Relaxed surfaces of Nb2S3 (P21/m)

Miller indices refer to the conventional cell with roughly a = 6.3 Å, b = 3.3 Å, c = 8.9 Å, beta = 102.9°. A slab's termination, or an adsorbate's site, needn't be the most stable one. Unless it was free, the lattice is the bulk crystal's, which may come from another functional.

A (10-1) slab with O added as an adsorbate (Nb16OS24), relaxed in RPBE with the first 20 atoms held:
41
Lattice="6.751 0 0 0 9.7364 0 0 0 24.0046" pbc="T T F"
S 0.844 0.627 6.221
S 4.219 0.627 6.221
S 2.532 7.207 6.223
S 5.907 7.207 6.223
S 2.532 3.65 6.643
S 5.907 3.65 6.643
Nb 0.844 5.42 6.964
Nb 4.219 5.42 6.964
Nb 0.844 8.489 7.767
Nb 4.219 8.489 7.767
Nb 2.532 1.322 7.891
Nb 5.907 1.322 7.891
Nb 2.532 4.401 9.043
Nb 5.907 4.401 9.043
S 0.844 6.204 9.248
S 4.219 6.204 9.248
S 2.532 9.176 9.398
S 5.907 9.176 9.398
S 0.844 2.495 9.596
S 4.219 2.495 9.596
S 2.532 4.431 11.888
S 5.907 4.544 11.866
S 0.862 7.58 12.113
S 4.201 7.58 12.113
S 5.907 0.694 12.305
Nb 0.686 2.578 12.404
Nb 4.378 2.578 12.404
S 2.532 0.894 12.566
Nb 0.898 5.65 13.565
Nb 4.165 5.65 13.565
Nb 2.532 8.203 13.792
Nb 5.907 8.196 13.76
Nb 5.907 1.496 14.576
S 0.856 3.284 14.763
S 4.207 3.284 14.763
S 5.907 6.241 15.217
S 2.532 6.285 15.3
Nb 2.532 1.47 15.352
S 0.782 9.362 15.354
S 4.282 9.362 15.354
O 2.532 1.67 17.056

A (10-1) slab with OH added as an adsorbate (HNb16OS24), relaxed in RPBE with the first 20 atoms held:
42
Lattice="6.751 0 0 0 9.7364 0 0 0 24.0046" pbc="T T F"
S 0.844 0.627 6.221
S 4.219 0.627 6.221
S 2.532 7.207 6.223
S 5.907 7.207 6.223
S 2.532 3.65 6.643
S 5.907 3.65 6.643
Nb 0.844 5.42 6.964
Nb 4.219 5.42 6.964
Nb 0.844 8.489 7.767
Nb 4.219 8.489 7.767
Nb 2.532 1.322 7.891
Nb 5.907 1.322 7.891
Nb 2.532 4.401 9.043
Nb 5.907 4.401 9.043
S 0.844 6.204 9.248
S 4.219 6.204 9.248
S 2.532 9.176 9.398
S 5.907 9.176 9.398
S 0.844 2.495 9.596
S 4.219 2.495 9.596
S 5.906 4.519 11.841
S 2.531 4.432 11.888
S 0.863 7.552 12.102
S 4.201 7.552 12.102
S 5.906 0.732 12.267
Nb 0.748 2.589 12.423
Nb 4.312 2.588 12.426
S 2.53 0.827 12.47
Nb 0.72 5.64 13.569
Nb 4.342 5.64 13.57
Nb 5.907 8.184 13.738
Nb 2.53 8.282 13.769
Nb 5.903 1.532 14.541
S 0.822 3.352 14.782
S 4.238 3.354 14.785
Nb 2.536 1.533 14.901
S 2.531 6.31 15.174
S 5.907 6.354 15.326
S 0.783 9.414 15.296
S 4.28 9.409 15.295
O 2.532 1.612 16.86
H 2.498 0.836 17.441
